Relaxed structures from a DFT study of the (11-24)[1-100] symmetric tilt grain boundary in AlB2-type TiB2

They can include metastable forms and reference structures, such as a clean host or a free molecule. Learned potentials proposed many of the starting structures, and made any amorphous part.

One form of the boundary (132 B and 66 Ti atoms), relaxed in r2SCAN:
198
Lattice="10.4782 0 0 0 6.8542 0 0 0 24.3177" pbc="T T T"
B 3.056 0.585 0.439
B 4.8 0.582 0.443
B 8.297 0.584 0.442
B 10.043 0.587 0.439
Ti 1.313 4.011 0.444
Ti 6.546 4.004 0.442
B 0.439 1.921 1.156
B 2.185 1.921 1.153
B 5.672 1.919 1.154
B 7.422 1.92 1.157
Ti 3.928 5.35 1.157
Ti 9.17 5.354 1.159
B 3.056 3.256 1.861
B 4.803 3.255 1.863
B 8.295 3.261 1.87
B 10.042 3.261 1.868
Ti 1.308 6.688 1.867
Ti 6.55 6.686 1.868
Ti 3.93 1.155 2.586
Ti 9.168 1.16 2.561
B 0.434 4.606 2.572
B 2.183 4.593 2.58
B 5.675 4.593 2.58
B 7.425 4.606 2.572
Ti 1.303 2.498 3.296
Ti 6.556 2.497 3.297
B 3.053 5.927 3.308
B 4.806 5.927 3.309
B 8.302 5.939 3.301
B 10.035 5.939 3.301
B 0.406 0.404 4.041
B 2.159 0.391 4.037
B 5.699 0.391 4.037
B 7.453 0.403 4.043
Ti 3.929 3.822 3.989
Ti 9.169 3.859 3.988
B 3.062 1.699 4.689
B 4.797 1.699 4.689
B 8.32 1.736 4.694
B 10.017 1.736 4.694
Ti 1.297 5.197 4.682
Ti 6.561 5.196 4.684
B 0.407 3.118 5.319
B 2.232 3.077 5.334
B 5.626 3.077 5.335
B 7.453 3.118 5.319
Ti 3.928 6.448 5.465
Ti 1.278 1.193 6.177
Ti 6.58 1.192 6.177
B 3.048 4.413 6.153
B 4.81 4.413 6.153
B 8.29 4.457 6.168
B 10.047 4.457 6.168
Ti 9.168 6.669 6.766
Ti 3.929 2.033 6.866
B 0.392 3.223 7.058
B 7.466 3.224 7.057
B 2.144 3.319 7.083
B 5.713 3.32 7.082
Ti 1.319 5.369 7.649
B 8.313 1.872 7.701
B 10.024 1.872 7.7
Ti 6.539 5.369 7.651
B 0.461 0.554 8.289
B 2.245 0.565 8.258
B 5.613 0.566 8.258
B 7.396 0.554 8.289
Ti 9.168 3.973 8.352
Ti 3.929 4.156 8.381
Ti 1.344 2.64 9.036
Ti 6.516 2.64 9.037
B 3.056 6.119 9.038
B 4.801 6.119 9.037
B 8.297 6.085 9.01
B 10.04 6.084 9.01
B 0.439 4.75 9.746
B 7.42 4.751 9.747
Ti 3.929 1.319 9.794
Ti 9.168 1.306 9.767
B 2.179 4.773 9.77
B 5.68 4.773 9.771
B 3.056 3.425 10.458
B 4.801 3.425 10.46
B 8.293 3.414 10.472
B 10.044 3.414 10.47
Ti 1.32 6.846 10.458
Ti 6.539 6.848 10.457
B 0.439 2.081 11.18
B 2.186 2.086 11.179
B 5.673 2.085 11.179
B 7.418 2.08 11.18
Ti 3.929 5.522 11.177
Ti 9.168 5.51 11.166
B 8.294 0.745 11.892
B 10.042 0.744 11.888
B 3.056 0.75 11.889
B 4.803 0.751 11.891
Ti 1.307 4.169 11.892
Ti 6.551 4.173 11.888
Ti 3.932 2.85 12.601
Ti 9.165 2.843 12.603
B 0.435 6.267 12.598
B 2.182 6.27 12.601
B 5.678 6.272 12.602
B 7.422 6.269 12.598
Ti 1.308 1.501 13.318
Ti 6.55 1.504 13.316
B 3.056 4.935 13.315
B 4.806 4.935 13.313
B 8.293 4.933 13.312
B 10.04 4.933 13.315
Ti 3.928 0.168 14.027
Ti 9.17 0.166 14.025
B 0.436 3.593 14.027
B 2.184 3.593 14.029
B 5.675 3.599 14.022
B 7.422 3.598 14.02
B 3.053 2.248 14.731
B 10.044 2.248 14.73
B 4.803 2.262 14.739
B 8.295 2.261 14.739
Ti 1.31 5.694 14.72
Ti 6.548 5.699 14.745
B 0.443 0.916 15.46
B 2.177 0.915 15.46
B 5.672 0.927 15.468
B 7.425 0.927 15.466
Ti 3.922 4.357 15.456
Ti 9.176 4.356 15.455
Ti 1.309 2.995 16.147
Ti 6.549 3.032 16.147
B 3.025 6.451 16.202
B 4.779 6.464 16.196
B 8.319 6.464 16.195
B 10.072 6.45 16.2
Ti 3.917 1.659 16.842
Ti 9.181 1.658 16.841
B 5.681 5.155 16.848
B 7.416 5.155 16.848
B 0.461 5.119 16.852
B 2.158 5.118 16.853
B 3.025 3.736 17.478
B 10.071 3.736 17.478
B 4.852 3.777 17.494
B 8.246 3.777 17.493
Ti 6.55 0.406 17.624
B 0.431 2.397 18.327
B 2.188 2.397 18.327
B 5.668 2.441 18.311
B 7.431 2.441 18.312
Ti 3.898 5.662 18.336
Ti 9.2 5.662 18.336
Ti 1.31 0.185 18.925
Ti 6.55 4.822 19.024
B 4.765 3.534 19.241
B 8.334 3.535 19.241
B 3.012 3.631 19.215
B 10.087 3.631 19.217
Ti 3.939 1.486 19.81
Ti 9.159 1.485 19.808
B 0.454 4.982 19.859
B 2.165 4.982 19.859
B 3.082 6.3 20.448
B 4.865 6.288 20.417
B 8.234 6.289 20.417
B 10.017 6.3 20.448
Ti 6.549 2.699 20.54
Ti 1.31 2.881 20.511
B 5.677 0.735 21.195
B 7.422 0.735 21.197
B 0.438 0.77 21.169
B 2.182 0.769 21.169
Ti 3.962 4.214 21.196
Ti 9.134 4.214 21.195
B 3.059 2.103 21.906
B 4.798 2.081 21.93
B 8.299 2.082 21.929
B 10.04 2.104 21.905
Ti 1.31 5.548 21.925
Ti 6.549 5.535 21.953
Ti 3.939 0.006 22.616
Ti 9.159 0.008 22.616
B 0.435 3.44 22.629
B 2.185 3.44 22.631
B 5.677 3.429 22.619
B 7.422 3.429 22.617
Ti 1.31 1.344 23.325
Ti 6.549 1.332 23.336
B 3.06 4.774 23.339
B 4.805 4.769 23.338
B 8.292 4.768 23.338
B 10.039 4.773 23.339
Ti 3.927 2.681 24.047
B 0.436 6.111 24.047
B 7.422 6.104 24.047
Ti 9.171 2.685 24.051
B 2.184 6.109 24.051
B 5.676 6.104 24.05

One form of the boundary (68 B and 34 Ti atoms), relaxed in r2SCAN:
102
Lattice="5.2391 0 0 0 6.8542 0 0 0 24.931" pbc="T T T"
B 3.058 2.001 0.703
B 4.801 2.001 0.703
Ti 1.31 5.42 0.691
B 0.437 3.334 1.413
B 2.183 3.334 1.413
Ti 3.929 6.761 1.406
Ti 1.31 1.254 2.121
B 3.058 4.666 2.123
B 4.8 4.666 2.123
B 0.424 6.012 2.804
B 2.195 6.012 2.804
Ti 3.929 2.592 2.873
B 3.068 0.503 3.559
B 4.79 0.503 3.559
Ti 1.31 3.916 3.566
Ti 3.929 5.255 4.238
B 0.452 1.821 4.257
B 2.167 1.821 4.257
Ti 1.31 6.562 4.742
B 3.024 3.171 4.97
B 4.834 3.171 4.97
Ti 3.929 1.209 5.863
B 0.427 4.478 5.863
B 2.192 4.478 5.863
B 3.024 3.171 6.757
B 4.834 3.171 6.757
Ti 1.31 6.562 6.985
B 0.452 1.821 7.47
B 2.167 1.821 7.47
Ti 3.929 5.255 7.489
B 3.068 0.503 8.168
B 4.79 0.503 8.168
Ti 1.31 3.916 8.161
Ti 3.929 2.592 8.854
B 0.424 6.012 8.923
B 2.195 6.012 8.923
Ti 1.31 1.254 9.606
B 3.058 4.666 9.604
B 4.8 4.666 9.604
B 0.437 3.334 10.314
B 2.183 3.334 10.314
Ti 3.929 6.761 10.321
B 3.058 2.001 11.024
B 4.801 2.001 11.024
Ti 1.31 5.42 11.036
B 0.437 0.669 11.742
B 2.182 0.669 11.742
Ti 3.929 4.091 11.74
Ti 1.31 2.763 12.452
B 3.057 6.185 12.451
B 4.802 6.185 12.451
Ti 3.929 1.434 13.157
B 0.438 4.853 13.169
B 2.182 4.853 13.169
Ti 1.31 0.093 13.872
B 3.056 3.52 13.878
B 4.802 3.52 13.878
B 0.439 2.189 14.588
B 2.181 2.189 14.588
Ti 3.929 5.6 14.586
B 3.044 0.842 15.269
B 4.815 0.842 15.269
Ti 1.31 4.262 15.339
Ti 3.929 2.939 16.032
B 0.449 6.351 16.025
B 2.171 6.351 16.025
Ti 1.31 1.599 16.703
B 3.072 5.033 16.723
B 4.787 5.033 16.723
Ti 3.929 0.292 17.208
B 0.405 3.683 17.436
B 2.215 3.683 17.436
B 3.047 2.377 18.329
B 4.812 2.377 18.329
Ti 1.31 5.645 18.329
B 0.405 3.683 19.222
B 2.215 3.683 19.222
Ti 3.929 0.292 19.45
B 3.072 5.033 19.935
B 4.787 5.033 19.935
Ti 1.31 1.599 19.955
Ti 3.929 2.939 20.626
B 0.449 6.351 20.633
B 2.171 6.351 20.633
Ti 1.31 4.262 21.319
B 3.044 0.842 21.389
B 4.815 0.842 21.389
B 0.439 2.189 22.07
B 2.181 2.189 22.07
Ti 3.929 5.6 22.072
Ti 1.31 0.093 22.786
B 3.056 3.52 22.78
B 4.802 3.52 22.78
Ti 3.929 1.434 23.501
B 0.438 4.853 23.489
B 2.182 4.853 23.489
Ti 1.31 2.763 24.206
B 3.057 6.185 24.207
B 4.802 6.185 24.207
B 0.437 0.669 24.916
B 2.182 0.669 24.916
Ti 3.929 4.091 24.917

One form of the boundary (76 B and 38 Ti atoms), relaxed in r2SCAN:
114
Lattice="5.2391 0 0 0 6.8542 0 0 0 27.3675" pbc="T T T"
Ti 1.31 0.38 0.127
B 3.056 3.807 0.117
B 4.802 3.807 0.117
Ti 3.929 1.714 0.83
B 0.437 5.141 0.83
B 2.182 5.141 0.83
Ti 1.31 3.047 1.532
B 3.056 6.474 1.542
B 4.802 6.474 1.542
B 0.435 0.957 2.25
B 2.184 0.957 2.25
Ti 3.929 4.39 2.262
B 3.056 2.293 2.963
B 4.803 2.293 2.963
Ti 1.31 5.715 2.973
Ti 3.929 0.191 3.674
B 0.436 3.631 3.671
B 2.183 3.631 3.671
Ti 1.31 1.541 4.381
B 3.06 4.953 4.414
B 4.798 4.953 4.414
Ti 3.929 2.852 5.052
B 0.446 6.281 5.095
B 2.174 6.281 5.095
B 3.024 0.786 5.769
B 4.834 0.786 5.769
Ti 1.31 4.2 5.808
B 0.448 2.151 6.482
B 2.172 2.151 6.482
Ti 3.929 5.709 6.608
Ti 1.31 6.763 7.272
B 3.071 1.241 7.529
B 4.787 1.241 7.529
B 0.452 4.668 7.814
B 2.168 4.668 7.814
Ti 3.929 3.336 8.072
Ti 1.31 2.282 8.736
B 3.067 5.578 8.862
B 4.791 5.578 8.862
Ti 3.929 0.773 9.536
B 0.405 4.213 9.575
B 2.215 4.213 9.575
B 3.065 2.854 10.248
B 4.794 2.854 10.248
Ti 1.31 6.279 10.292
B 0.441 1.526 10.929
B 2.179 1.526 10.929
Ti 3.929 4.968 10.963
B 3.056 0.204 11.673
B 4.803 0.204 11.673
Ti 1.31 3.618 11.669
Ti 3.929 2.288 12.37
B 0.437 5.72 12.38
B 2.183 5.72 12.38
Ti 1.31 0.963 13.081
B 3.055 4.384 13.093
B 4.804 4.384 13.093
B 0.437 3.047 13.801
B 2.183 3.047 13.801
Ti 3.929 6.474 13.811
B 3.057 1.714 14.514
B 4.802 1.714 14.514
Ti 1.31 5.141 14.514
B 0.437 0.38 15.226
B 2.183 0.38 15.226
Ti 3.929 3.807 15.216
Ti 1.31 2.464 15.946
B 3.055 5.897 15.934
B 4.804 5.897 15.934
B 0.437 4.562 16.647
B 2.183 4.562 16.647
Ti 3.929 1.139 16.657
B 3.056 3.223 17.354
B 4.803 3.223 17.354
Ti 1.31 6.663 17.358
B 0.441 1.901 18.098
B 2.179 1.901 18.098
Ti 3.929 5.313 18.064
Ti 1.31 4.002 18.735
B 3.065 0.573 18.779
B 4.794 0.573 18.779
Ti 3.929 2.654 19.491
B 0.405 6.068 19.452
B 2.215 6.068 19.452
B 3.067 4.703 20.165
B 4.791 4.703 20.165
Ti 1.31 1.145 20.291
Ti 3.929 0.091 20.955
B 0.452 5.613 21.213
B 2.168 5.613 21.213
B 3.071 2.186 21.498
B 4.787 2.186 21.498
Ti 1.31 3.518 21.755
Ti 3.929 4.572 22.419
B 0.448 1.276 22.545
B 2.172 1.276 22.545
Ti 1.31 6.081 23.219
B 3.024 2.641 23.258
B 4.834 2.641 23.258
B 0.446 4 23.932
B 2.174 4 23.932
Ti 3.929 0.575 23.975
Ti 1.31 1.886 24.646
B 3.06 5.328 24.613
B 4.798 5.328 24.613
Ti 3.929 3.236 25.353
B 0.436 6.65 25.356
B 2.183 6.65 25.356
B 3.056 1.134 26.064
B 4.803 1.134 26.064
Ti 1.31 4.567 26.054
B 0.435 2.47 26.777
B 2.184 2.47 26.777
Ti 3.929 5.891 26.765

One form of the boundary (68 B and 34 Ti atoms), relaxed in r2SCAN:
102
Lattice="5.2391 0 0 0 6.8542 0 0 0 25.2609" pbc="T T T"
B 0.873 3.046 0.709
B 4.366 3.046 0.709
Ti 2.62 6.483 0.709
Ti 0 0.957 1.435
B 1.746 4.384 1.412
B 3.493 4.384 1.412
Ti 2.62 2.288 2.139
B 0.874 5.725 2.125
B 4.365 5.725 2.125
Ti 0 3.618 2.84
B 1.752 0.21 2.858
B 3.487 0.21 2.858
Ti 2.62 4.949 3.518
B 0.879 1.532 3.601
B 4.36 1.532 3.601
Ti 0 6.283 4.195
B 1.747 2.885 4.273
B 3.493 2.885 4.273
B 0.87 4.252 4.975
B 4.369 4.252 4.975
Ti 2.62 0.838 5.161
B 1.79 5.552 5.558
B 3.449 5.552 5.558
Ti 0 2.193 5.699
Ti 0 5.62 6.926
B 1.79 2.125 7.067
B 3.449 2.125 7.067
Ti 2.62 4.265 7.464
B 0.87 0.825 7.65
B 4.369 0.825 7.65
Ti 0 2.856 8.43
B 1.747 6.312 8.352
B 3.493 6.312 8.352
B 0.879 4.959 9.024
B 4.36 4.959 9.024
Ti 2.62 1.522 9.107
Ti 0 0.191 9.784
B 1.752 3.637 9.767
B 3.487 3.637 9.767
B 0.874 2.297 10.5
B 4.365 2.297 10.5
Ti 2.62 5.715 10.486
B 1.746 0.957 11.213
B 3.493 0.957 11.213
Ti 0 4.384 11.19
Ti 2.62 3.056 11.916
B 0.873 6.473 11.916
B 4.366 6.473 11.916
Ti 0 1.714 12.628
B 1.747 5.141 12.628
B 3.492 5.141 12.628
Ti 2.62 0.371 13.339
B 0.873 3.808 13.339
B 4.366 3.808 13.339
B 1.746 2.47 14.043
B 3.493 2.47 14.043
Ti 0 5.897 14.065
B 0.874 1.13 14.755
B 4.365 1.13 14.755
Ti 2.62 4.566 14.77
Ti 0 3.236 15.471
B 1.752 6.644 15.488
B 3.487 6.644 15.488
Ti 2.62 1.905 16.149
B 0.879 5.322 16.231
B 4.36 5.322 16.231
Ti 0 0.571 16.826
B 1.747 3.97 16.903
B 3.493 3.97 16.903
B 0.87 2.602 17.605
B 4.369 2.602 17.605
Ti 2.62 6.016 17.791
B 1.79 1.302 18.189
B 3.449 1.302 18.189
Ti 0 4.661 18.329
Ti 0 1.234 19.556
B 1.79 4.729 19.697
B 3.449 4.729 19.697
Ti 2.62 2.589 20.094
B 0.87 6.029 20.281
B 4.369 6.029 20.281
B 1.747 0.542 20.983
B 3.493 0.542 20.983
Ti 0 3.999 21.06
B 0.879 1.895 21.655
B 4.36 1.895 21.655
Ti 2.62 5.332 21.737
B 1.752 3.217 22.398
B 3.487 3.217 22.398
Ti 0 6.663 22.415
Ti 2.62 1.139 23.116
B 0.874 4.557 23.13
B 4.365 4.557 23.13
Ti 0 2.47 23.821
B 1.746 5.897 23.843
B 3.493 5.897 23.843
B 0.873 0.381 24.546
B 4.366 0.381 24.546
Ti 2.62 3.798 24.547
B 1.747 1.714 25.258
B 3.492 1.714 25.258
Ti 0 5.141 25.258

One form of the boundary (76 B and 38 Ti atoms), relaxed in r2SCAN:
114
Lattice="5.2391 0 0 0 6.8542 0 0 0 27.7477" pbc="T T T"
B 1.746 1.354 -0.001
B 3.493 1.354 -0.001
Ti 0 4.781 -0.002
B 0.874 2.688 0.712
B 4.365 2.688 0.712
Ti 2.62 6.112 0.718
Ti 0 0.6 1.422
B 1.747 4.025 1.424
B 3.492 4.025 1.424
Ti 2.62 1.931 2.141
B 0.873 5.356 2.133
B 4.366 5.356 2.133
Ti 0 3.274 2.832
B 1.742 6.686 2.851
B 3.497 6.686 2.851
B 0.865 1.183 3.555
B 4.374 1.183 3.555
Ti 2.62 4.584 3.572
B 1.726 2.515 4.263
B 3.513 2.515 4.263
Ti 0 5.925 4.271
Ti 2.62 0.439 4.896
B 0.868 3.855 5.002
B 4.371 3.855 5.002
Ti 0 1.831 5.926
Ti 2.62 3.073 6.221
B 1.664 5.116 6.199
B 3.576 5.116 6.199
B 0.864 6.626 6.227
B 4.375 6.626 6.227
B 0.853 3.791 7.4
B 4.386 3.791 7.4
Ti 2.62 0.422 7.556
B 1.724 2.481 8.18
B 3.515 2.481 8.18
Ti 0 5.91 8.163
B 0.867 1.152 8.914
B 4.372 1.152 8.914
Ti 2.62 4.545 8.87
Ti 0 3.241 9.63
B 1.743 6.654 9.602
B 3.496 6.654 9.602
Ti 2.62 1.896 10.312
B 0.873 5.32 10.31
B 4.366 5.32 10.31
Ti 0 0.562 11.029
B 1.747 3.989 11.023
B 3.492 3.989 11.023
B 0.874 2.651 11.737
B 4.365 2.651 11.737
Ti 2.62 6.07 11.732
B 1.746 1.316 12.452
B 3.493 1.316 12.452
Ti 0 4.745 12.451
Ti 2.62 3.407 13.16
B 0.874 6.835 13.163
B 4.365 6.835 13.163
Ti 0 2.073 13.872
B 1.746 5.5 13.873
B 3.493 5.5 13.873
Ti 2.62 0.742 14.591
B 0.874 4.166 14.586
B 4.365 4.166 14.586
B 1.747 2.829 15.298
B 3.492 2.829 15.298
Ti 0 6.254 15.296
B 0.873 1.498 16.007
B 4.366 1.498 16.007
Ti 2.62 4.923 16.015
B 1.742 0.169 16.725
B 3.497 0.169 16.725
Ti 0 3.581 16.706
Ti 2.62 2.27 17.446
B 0.865 5.671 17.429
B 4.374 5.671 17.429
Ti 0 0.929 18.145
B 1.726 4.339 18.137
B 3.513 4.339 18.137
Ti 2.62 6.415 18.77
B 0.868 2.999 18.876
B 4.371 2.999 18.876
Ti 0 5.023 19.8
B 0.864 0.228 20.101
B 4.375 0.228 20.101
B 1.664 1.738 20.072
B 3.576 1.738 20.072
Ti 2.62 3.782 20.095
B 0.853 3.063 21.274
B 4.386 3.063 21.274
Ti 2.62 6.432 21.43
Ti 0 0.944 22.037
B 1.724 4.373 22.054
B 3.515 4.373 22.054
Ti 2.62 2.309 22.744
B 0.867 5.702 22.788
B 4.372 5.702 22.788
B 1.743 0.2 23.476
B 3.496 0.2 23.476
Ti 0 3.613 23.504
B 0.873 1.534 24.184
B 4.366 1.534 24.184
Ti 2.62 4.958 24.186
B 1.747 2.865 24.897
B 3.492 2.865 24.897
Ti 0 6.293 24.903
Ti 2.62 0.784 25.606
B 0.874 4.204 25.611
B 4.365 4.204 25.611
Ti 0 2.109 26.325
B 1.746 5.538 26.326
B 3.493 5.538 26.326
B 0.874 0.02 27.037
B 4.365 0.02 27.037
Ti 2.62 3.447 27.034

The cleaved cell (132 B and 66 Ti atoms, net moment 1 μB), relaxed in r2SCAN:
198
Lattice="10.4782 0 0 0 6.8542 0 0 0 37.3177" pbc="T T F"
B 0.558 3.323 7.047
B 7.3 3.322 7.048
B 2.2 3.431 7.029
B 5.657 3.432 7.028
Ti 3.928 1.691 7.101
B 8.286 2.007 7.634
B 10.051 2.007 7.634
Ti 1.312 5.343 7.645
Ti 6.546 5.343 7.646
Ti 9.169 3.994 8.218
B 0.458 0.599 8.287
B 7.4 0.599 8.286
Ti 3.929 4.063 8.279
B 2.173 0.559 8.363
B 5.685 0.559 8.363
B 8.295 6.095 8.936
B 10.042 6.095 8.937
Ti 1.352 2.617 9.012
Ti 6.507 2.616 9.014
B 3.054 6.103 8.967
B 4.804 6.103 8.967
Ti 9.169 1.327 9.665
B 0.437 4.77 9.71
B 2.182 4.763 9.734
B 5.676 4.763 9.734
B 7.421 4.77 9.71
Ti 3.928 1.307 9.762
B 3.058 3.419 10.418
B 4.8 3.419 10.42
B 8.297 3.421 10.402
B 10.04 3.42 10.4
Ti 1.308 6.838 10.443
Ti 6.551 6.84 10.441
B 0.436 2.089 11.13
B 2.183 2.086 11.147
B 5.676 2.086 11.148
B 7.421 2.088 11.13
Ti 3.929 5.514 11.131
Ti 9.168 5.512 11.125
B 8.297 0.75 11.839
B 10.039 0.75 11.836
B 3.054 0.747 11.859
B 4.804 0.747 11.861
Ti 1.308 4.172 11.864
Ti 6.55 4.175 11.86
Ti 3.932 2.848 12.563
Ti 9.165 2.846 12.554
B 0.436 6.27 12.56
B 2.18 6.269 12.57
B 5.679 6.271 12.571
B 7.422 6.272 12.56
Ti 1.305 1.502 13.278
Ti 6.553 1.504 13.277
B 3.057 4.934 13.276
B 4.805 4.935 13.274
B 8.294 4.936 13.268
B 10.039 4.934 13.27
Ti 3.927 0.168 13.991
Ti 9.17 0.171 13.982
B 0.436 3.595 13.987
B 2.183 3.593 13.991
B 5.676 3.598 13.983
B 7.422 3.599 13.98
B 3.053 2.248 14.693
B 10.044 2.249 14.69
B 4.802 2.261 14.701
B 8.296 2.262 14.699
Ti 1.309 5.694 14.678
Ti 6.549 5.701 14.703
B 0.443 0.917 15.42
B 2.175 0.917 15.421
B 5.673 0.929 15.43
B 7.425 0.93 15.428
Ti 3.922 4.356 15.42
Ti 9.175 4.359 15.414
Ti 1.309 2.993 16.108
Ti 6.549 3.032 16.109
B 3.025 6.451 16.163
B 4.779 6.465 16.157
B 8.319 6.466 16.156
B 10.071 6.452 16.162
Ti 3.917 1.658 16.802
Ti 9.18 1.66 16.8
B 0.461 5.12 16.812
B 2.157 5.119 16.812
B 5.682 5.157 16.808
B 7.416 5.157 16.808
B 3.026 3.737 17.438
B 10.07 3.738 17.437
B 4.852 3.778 17.454
B 8.246 3.779 17.453
Ti 6.549 0.409 17.589
B 0.431 2.401 18.288
B 2.188 2.4 18.288
B 5.667 2.444 18.273
B 7.43 2.445 18.272
Ti 3.898 5.665 18.297
Ti 9.2 5.666 18.297
Ti 1.31 0.191 18.89
Ti 6.549 4.825 18.982
B 4.764 3.539 19.201
B 8.334 3.539 19.201
B 3.01 3.636 19.176
B 10.087 3.636 19.176
Ti 3.939 1.489 19.77
Ti 9.158 1.49 19.77
B 0.454 4.988 19.819
B 2.165 4.988 19.819
B 3.082 6.305 20.41
B 4.864 6.294 20.379
B 8.234 6.294 20.379
B 10.016 6.305 20.41
Ti 6.549 2.703 20.502
Ti 1.31 2.887 20.473
B 0.438 0.775 21.13
B 2.181 0.775 21.13
B 5.677 0.741 21.157
B 7.421 0.741 21.156
Ti 3.963 4.219 21.154
Ti 9.134 4.219 21.154
B 3.059 2.109 21.867
B 4.798 2.087 21.891
B 8.3 2.087 21.891
B 10.039 2.109 21.867
Ti 6.549 5.542 21.913
Ti 1.31 5.554 21.886
Ti 3.939 0.012 22.576
Ti 9.159 0.012 22.576
B 0.435 3.446 22.591
B 2.185 3.446 22.591
B 5.676 3.435 22.578
B 7.421 3.435 22.578
Ti 6.549 1.34 23.298
Ti 1.31 1.351 23.286
B 3.059 4.779 23.301
B 4.806 4.774 23.299
B 8.292 4.774 23.299
B 10.039 4.779 23.3
Ti 3.927 2.687 24.01
Ti 9.17 2.687 24.01
B 0.435 6.116 24.011
B 2.184 6.116 24.011
B 5.675 6.11 24.01
B 7.423 6.11 24.01
B 3.056 0.594 24.722
B 4.801 0.591 24.724
B 8.297 0.591 24.724
B 10.042 0.594 24.721
Ti 1.31 4.019 24.726
Ti 6.549 4.012 24.724
B 0.438 1.927 25.435
B 2.181 1.927 25.435
B 5.676 1.925 25.436
B 7.422 1.925 25.436
Ti 3.928 5.36 25.429
Ti 9.169 5.36 25.429
B 3.056 3.258 26.143
B 4.802 3.257 26.145
B 8.295 3.257 26.145
B 10.041 3.258 26.143
Ti 1.31 6.688 26.146
Ti 6.549 6.687 26.149
Ti 3.93 1.167 26.87
Ti 9.167 1.167 26.87
B 0.438 4.593 26.859
B 2.182 4.593 26.859
B 5.676 4.592 26.859
B 7.421 4.592 26.859
Ti 1.31 2.516 27.605
Ti 6.549 2.515 27.606
B 3.054 5.933 27.559
B 4.804 5.933 27.56
B 8.293 5.933 27.56
B 10.043 5.933 27.559
Ti 3.929 3.823 28.235
Ti 9.168 3.823 28.235
B 0.433 0.417 28.295
B 2.186 0.417 28.295
B 5.673 0.417 28.297
B 7.425 0.417 28.297
Ti 1.31 5.183 29.013
Ti 6.549 5.181 29.014
B 3.055 1.752 29.087
B 4.803 1.752 29.086
B 8.294 1.752 29.087
B 10.043 1.752 29.087
Ti 3.929 6.445 29.617
Ti 9.168 6.445 29.617
B 0.441 3.124 29.759
B 2.178 3.124 29.759
B 5.679 3.124 29.759
B 7.419 3.124 29.759
Ti 1.31 1.022 30.288
Ti 6.549 1.025 30.29
B 3.103 4.496 30.287
B 4.755 4.496 30.288
B 8.342 4.496 30.288
B 9.995 4.496 30.287
